Relaxed structures: Fm-3m NdN(100) on I-42d CuGaS2(110)

6 cells of NdN(100) on 2 of CuGaS2(110), with [011] along [1-10]; the film is strained by +3.1% and −4.1% in the plane and +0.4% along its normal. The learned potential PET-MAD placed the film on the substrate, for up to three pairs of terminations. DFT then relaxed up to 6 Å on each side of the interface, with the rest of the substrate held and the rest of the film rigid, and the same atoms of each slab alone.

The interface (24 Cu, 24 Ga, 54 N, 54 Nd and 48 S atoms), relaxed in r2SCAN+rVV10:
204
Lattice="4.3727 6.0972 0 -8.5019 6.0972 0 0 0 57.6" pbc="T T F"
S -3.189 2.337 6.617
S -5.254 8.434 6.617
S -7.486 5.406 6.941
S -1.048 5.406 6.941
Cu -1.369 3.237 7.47
Ga -5.573 6.471 7.461
Ga 0.864 6.471 7.461
Cu -3.434 9.334 7.47
Cu -6.149 8.968 8.638
Cu 0.289 8.968 8.638
S 0.088 2.283 8.849
S -4.242 5.25 8.816
S 2.195 5.25 8.816
Ga -2.126 6.092 8.813
Ga 4.312 6.092 8.813
S -1.976 8.38 8.849
S -3.174 2.287 10.682
Ga -1.013 3.061 10.692
S -7.455 5.346 10.7
S -1.018 5.346 10.7
Cu -5.294 6.093 10.678
Cu 1.143 6.093 10.678
S -5.239 8.384 10.682
Ga -3.078 9.158 10.692
Cu 0 0 12.569
S 0.029 2.285 12.57
Ga -4.251 3.049 12.569
Ga 2.186 3.049 12.569
S -4.22 5.337 12.567
S 2.218 5.337 12.567
Cu -2.065 6.097 12.569
S -2.035 8.382 12.57
S -3.187 2.288 14.446
Cu -1.032 3.049 14.444
S -1.003 5.334 14.443
Ga -5.283 6.097 14.444
Ga 1.154 6.097 14.444
S -5.252 8.385 14.446
Cu -3.097 9.146 14.444
S -3.067 11.431 14.443
Ga 0 0 16.32
S 0.031 2.288 16.318
Cu -4.251 3.049 16.32
Cu 2.186 3.049 16.32
S -4.221 5.334 16.322
S 2.216 5.334 16.322
Ga -2.065 6.097 16.32
S -2.033 8.385 16.318
Ga -1.032 3.049 18.196
S -7.438 5.337 18.198
S -1.001 5.337 18.198
Cu -5.283 6.097 18.196
Cu 1.154 6.097 18.196
S -5.254 8.382 18.194
S 1.183 8.382 18.194
Ga -3.097 9.146 18.196
Cu 0 0 20.072
S 0.029 2.285 20.073
Ga -4.251 3.049 20.072
Ga 2.186 3.049 20.072
S -4.22 5.337 20.07
S 2.218 5.337 20.07
Cu -2.065 6.097 20.072
S -2.035 8.382 20.073
S -3.187 2.288 21.949
Cu -1.032 3.049 21.948
S -1.003 5.334 21.946
Ga -5.283 6.097 21.948
Ga 1.154 6.097 21.948
S -5.252 8.385 21.949
Cu -3.097 9.146 21.948
S -3.067 11.431 21.946
S -4.15 5.247 23.742
S -1.946 8.345 23.732
Ga -0.029 0.03 23.789
S 0.004 2.312 23.825
Cu 2.15 3.073 23.819
S 2.196 5.354 23.837
Ga -2.012 6.057 23.885
Cu 0.234 9.046 24.003
Cu -5.294 6.14 25.446
Ga -3.114 9.145 25.49
S -7.397 5.324 25.604
Ga -1.036 3.069 25.728
S -5.233 8.376 25.657
S -1.002 5.339 25.832
Cu 1.163 6.082 25.759
S 1.211 8.354 25.991
Cu 4.077 6.183 27.127
S -4.239 5.413 27.295
S -2.004 8.323 27.287
S 0.193 2.237 27.494
S 2.191 5.156 27.586
Ga -5.937 8.941 27.783
Ga -4.418 3.271 27.859
Cu -2.334 6.24 28.186
N -5.23 8.362 29.525
N -0.062 9.245 29.828
Nd -1.807 3.667 30.022
Nd -4.834 5.786 29.984
Nd 0.345 6.605 29.962
Nd -2.6 8.834 30.012
N -2.209 6.23 30.142
Nd 0.806 1.633 30.177
Nd 3.144 4.824 30.17
N -7.265 5.221 30.281
N -1.593 1.156 30.364
N 0.494 4.221 30.373
N -2.596 8.766 32.544
Nd -4.424 3.183 32.598
N -1.99 3.687 32.6
N -4.753 5.76 32.575
Nd -2.245 6.238 32.557
N 0.261 6.796 32.617
N 0.967 1.676 32.671
Nd 0.588 4.216 32.683
N 3.1 4.667 32.685
Nd -7.247 5.22 32.677
Nd 2.727 7.275 32.701
Nd -5.088 8.278 32.77
N -1.606 1.162 35.234
Nd 0.904 1.67 35.234
N -4.44 3.194 35.234
Nd -1.93 3.702 35.234
N 0.58 4.21 35.234
Nd 3.091 4.718 35.234
N -7.274 5.226 35.234
Nd -4.764 5.735 35.234
N -2.253 6.243 35.234
Nd 0.257 6.751 35.234
N -5.087 8.275 35.234
Nd -2.577 8.783 35.234
Nd -1.606 1.162 37.816
N 0.904 1.67 37.816
Nd -4.44 3.194 37.816
N -1.93 3.702 37.816
Nd 0.58 4.21 37.816
N 3.091 4.718 37.816
Nd -7.274 5.226 37.816
N -4.764 5.735 37.816
Nd -2.253 6.243 37.816
N 0.257 6.751 37.816
Nd -5.087 8.275 37.816
N -2.577 8.783 37.816
N -1.606 1.162 40.398
Nd 0.904 1.67 40.398
N -4.44 3.194 40.398
Nd -1.93 3.702 40.398
N 0.58 4.21 40.398
Nd 3.091 4.718 40.398
N -7.274 5.226 40.398
Nd -4.764 5.735 40.398
N -2.253 6.243 40.398
Nd 0.257 6.751 40.398
N -5.087 8.275 40.398
Nd -2.577 8.783 40.398
Nd -1.606 1.162 42.98
N 0.904 1.67 42.98
Nd -4.44 3.194 42.98
N -1.93 3.702 42.98
Nd 0.58 4.21 42.98
N 3.091 4.718 42.98
Nd -7.274 5.226 42.98
N -4.764 5.735 42.98
Nd -2.253 6.243 42.98
N 0.257 6.751 42.98
Nd -5.087 8.275 42.98
N -2.577 8.783 42.98
N -1.606 1.162 45.562
Nd 0.904 1.67 45.562
N -4.44 3.194 45.562
Nd -1.93 3.702 45.562
N 0.58 4.21 45.562
Nd 3.091 4.718 45.562
N -7.274 5.226 45.562
Nd -4.764 5.735 45.562
N -2.253 6.243 45.562
Nd 0.257 6.751 45.562
N -5.087 8.275 45.562
Nd -2.577 8.783 45.562
Nd -1.604 1.16 48.228
Nd -4.438 3.192 48.228
Nd 0.583 4.209 48.228
Nd -7.272 5.225 48.228
Nd -2.251 6.241 48.228
Nd -5.085 8.273 48.228
N 0.904 1.675 48.337
N -1.93 3.708 48.337
N 3.09 4.724 48.337
N -4.764 5.74 48.337
N 0.256 6.757 48.337
N -2.578 8.789 48.337
N -1.603 1.161 50.709
N -4.437 3.193 50.709
N 0.583 4.209 50.709
N -7.271 5.226 50.709
N -2.251 6.242 50.709
N -5.085 8.274 50.709
Nd 0.907 1.671 50.831
Nd -1.927 3.703 50.831
Nd 3.093 4.719 50.831
Nd -4.761 5.736 50.831
Nd 0.259 6.752 50.831
Nd -2.575 8.784 50.831

The strained slab of Fm-3m NdN(100) alone (54 N and 54 Nd atoms), relaxed in r2SCAN+rVV10:
108
Lattice="4.3727 6.0972 0 -8.5019 6.0972 0 0 0 34.56" pbc="T T F"
Nd 0.938 1.635 7.029
Nd -1.896 3.668 7.029
Nd 3.125 4.684 7.029
Nd -4.73 5.7 7.029
Nd 0.291 6.716 7.029
Nd -2.543 8.749 7.029
N -1.572 1.127 7.119
N -4.406 3.16 7.119
N 0.614 4.176 7.119
N -7.24 5.192 7.119
N -2.22 6.208 7.119
N -5.054 8.241 7.119
N 0.938 1.636 9.483
N -1.895 3.669 9.483
Nd 0.614 4.175 9.528
N 3.125 4.685 9.483
N -4.729 5.701 9.483
Nd -2.22 6.207 9.528
N 0.291 6.717 9.483
Nd 2.801 7.223 9.528
Nd -5.053 8.24 9.528
N -2.543 8.75 9.483
Nd -0.033 9.256 9.528
Nd -2.867 11.288 9.528
N -1.572 1.127 12.115
Nd 0.938 1.635 12.115
N -4.406 3.159 12.115
Nd -1.896 3.668 12.115
N 0.614 4.176 12.115
Nd 3.125 4.684 12.115
N -7.24 5.192 12.115
Nd -4.73 5.7 12.115
N -2.22 6.208 12.115
Nd 0.291 6.716 12.115
N -5.053 8.241 12.115
Nd -2.543 8.749 12.115
Nd -1.572 1.127 14.697
N 0.938 1.635 14.697
Nd -4.406 3.159 14.697
N -1.896 3.668 14.697
Nd 0.614 4.176 14.697
N 3.125 4.684 14.697
Nd -7.24 5.192 14.697
N -4.73 5.7 14.697
Nd -2.22 6.208 14.697
N 0.291 6.716 14.697
Nd -5.053 8.241 14.697
N -2.543 8.749 14.697
N -1.572 1.127 17.279
Nd 0.938 1.635 17.279
N -4.406 3.159 17.279
Nd -1.896 3.668 17.279
N 0.614 4.176 17.279
Nd 3.125 4.684 17.279
N -7.24 5.192 17.279
Nd -4.73 5.7 17.279
N -2.22 6.208 17.279
Nd 0.291 6.716 17.279
N -5.053 8.241 17.279
Nd -2.543 8.749 17.279
Nd -1.572 1.127 19.861
N 0.938 1.635 19.861
Nd -4.406 3.159 19.861
N -1.896 3.668 19.861
Nd 0.614 4.176 19.861
N 3.125 4.684 19.861
Nd -7.24 5.192 19.861
N -4.73 5.7 19.861
Nd -2.22 6.208 19.861
N 0.291 6.716 19.861
Nd -5.053 8.241 19.861
N -2.543 8.749 19.861
N -1.572 1.127 22.443
Nd 0.938 1.635 22.443
N -4.406 3.159 22.443
Nd -1.896 3.668 22.443
N 0.614 4.176 22.443
Nd 3.125 4.684 22.443
N -7.24 5.192 22.443
Nd -4.73 5.7 22.443
N -2.22 6.208 22.443
Nd 0.291 6.716 22.443
N -5.053 8.241 22.443
Nd -2.543 8.749 22.443
Nd -1.57 1.125 25.109
Nd -4.404 3.158 25.109
Nd 0.617 4.174 25.109
Nd -7.238 5.19 25.109
Nd -2.217 6.206 25.109
Nd -5.051 8.239 25.109
N 0.938 1.641 25.218
N -1.896 3.673 25.218
N 3.124 4.689 25.218
N -4.73 5.706 25.218
N 0.29 6.722 25.218
N -2.544 8.754 25.218
N -1.569 1.126 27.59
N -4.403 3.159 27.59
N 0.617 4.175 27.59
N -7.237 5.191 27.59
N -2.217 6.207 27.59
N -5.051 8.239 27.59
Nd 0.941 1.636 27.713
Nd -1.893 3.669 27.713
Nd 3.127 4.685 27.713
Nd -4.727 5.701 27.713
Nd 0.293 6.717 27.713
Nd -2.541 8.75 27.713
